Relaxed point defects in BaNb4O11 (P6322)

Each is one defect in a periodic cell, named by the atoms that it adds and removes. Nearby atoms may have rearranged, and its site needn't be the most stable one. Unless it was free, the lattice is the bulk crystal's, which may come from another functional.

One Ba vacancy (Ba5Nb24O66, charge -1, atomic moments summing to 0.8 μB), loosely relaxed in r2SCAN:
95
Lattice="9.5023 5.4861 0 0 10.9723 0 0 0 12.4588" pbc="T T T"
Nb 1.076 5.443 0.007
O 4.888 5.515 0.006
O 2.416 6.946 0.025
O 5.459 9.594 0.016
O 1.609 10.892 0.024
O 5.458 12.433 0.017
O 8.661 14.942 0.011
Nb 4.397 7.519 0.057
Nb 1.143 8.884 0.059
Nb 3.977 11.042 0.066
O 0.009 3.654 0.277
O 6.331 3.654 0.491
O 3.169 9.158 0.465
O 1.443 2.022 1.881
O 4.008 3.149 1.923
O 0.699 5.728 1.892
O 7.048 5.916 1.925
O 4.85 7.523 1.918
O 0.916 8.496 1.921
O 7.363 8.698 1.881
O 3.73 11.42 1.921
O 7.94 12.872 1.926
Nb 2.93 1.97 3.11
Nb 6.552 7.437 3.107
Ba 3.168 9.151 3.113
Nb 9.501 12.538 3.117
Ba 6.332 14.62 3.113
O 2.146 3.231 4.335
O 5.771 5.923 4.303
O 1.563 7.397 4.299
O 8.047 7.504 4.334
O 5.484 8.629 4.296
O 8.817 11.21 4.343
O 2.443 11.417 4.3
O 4.648 13.002 4.302
O 8.579 13.974 4.309
O 3.159 9.146 5.737
O 6.339 14.608 5.765
O 0.018 3.658 5.945
Nb 2.096 3.71 6.224
O 4.045 4.131 6.194
O 7.871 5.416 6.195
Nb 5.553 5.524 6.164
O 4.062 6.973 6.212
Nb 8.49 7.356 6.22
Nb 2.014 7.525 6.237
Nb 5.144 8.929 6.235
O 0.825 9.495 6.207
Nb 8.411 10.925 6.225
Nb 2.33 10.957 6.233
O 4.632 10.989 6.204
O 7.059 12.36 6.203
Nb 5.101 12.964 6.156
Nb 8.38 14.405 6.168
O 0.714 1.128 6.274
O 1.828 5.566 6.274
O 6.978 9.697 6.267
O 3.085 1.883 6.636
O 6.42 7.331 6.649
O 9.494 12.71 6.635
O 1.587 3.562 8.139
O 5.709 5.11 8.129
O 8.617 7.82 8.148
O 2.259 7.864 8.132
O 4.745 9.012 8.139
O 2.503 10.583 8.133
O 8.793 10.569 8.14
O 5.373 13.347 8.12
O 7.916 14.426 8.118
Ba 3.151 1.842 9.337
Ba 0.005 7.294 9.337
Ba 6.347 7.316 9.339
Nb 9.494 9.144 9.339
Nb 6.33 14.611 9.262
Nb 3.174 9.154 9.415
O 0.874 2.324 10.543
O 4.763 3.509 10.548
O 0.703 5.077 10.549
O 7.002 5.076 10.544
O 7.909 9.044 10.543
O 7.241 13.322 10.544
O 4.121 7.87 10.556
O 1.587 8.957 10.556
O 3.79 10.615 10.561
O 3.075 1.876 12.045
O 0.014 7.218 12.038
O 6.41 7.368 12.038
Nb 4.355 3.475 12.449
O 2.569 4.312 12.411
Nb 7.146 5.463 12.442
O 8.749 6.619 12.411
O 7.694 11.041 12.422
Nb 7.496 13.016 12.447
Nb 0.994 1.809 12.453
Nb 7.417 9.188 12.458
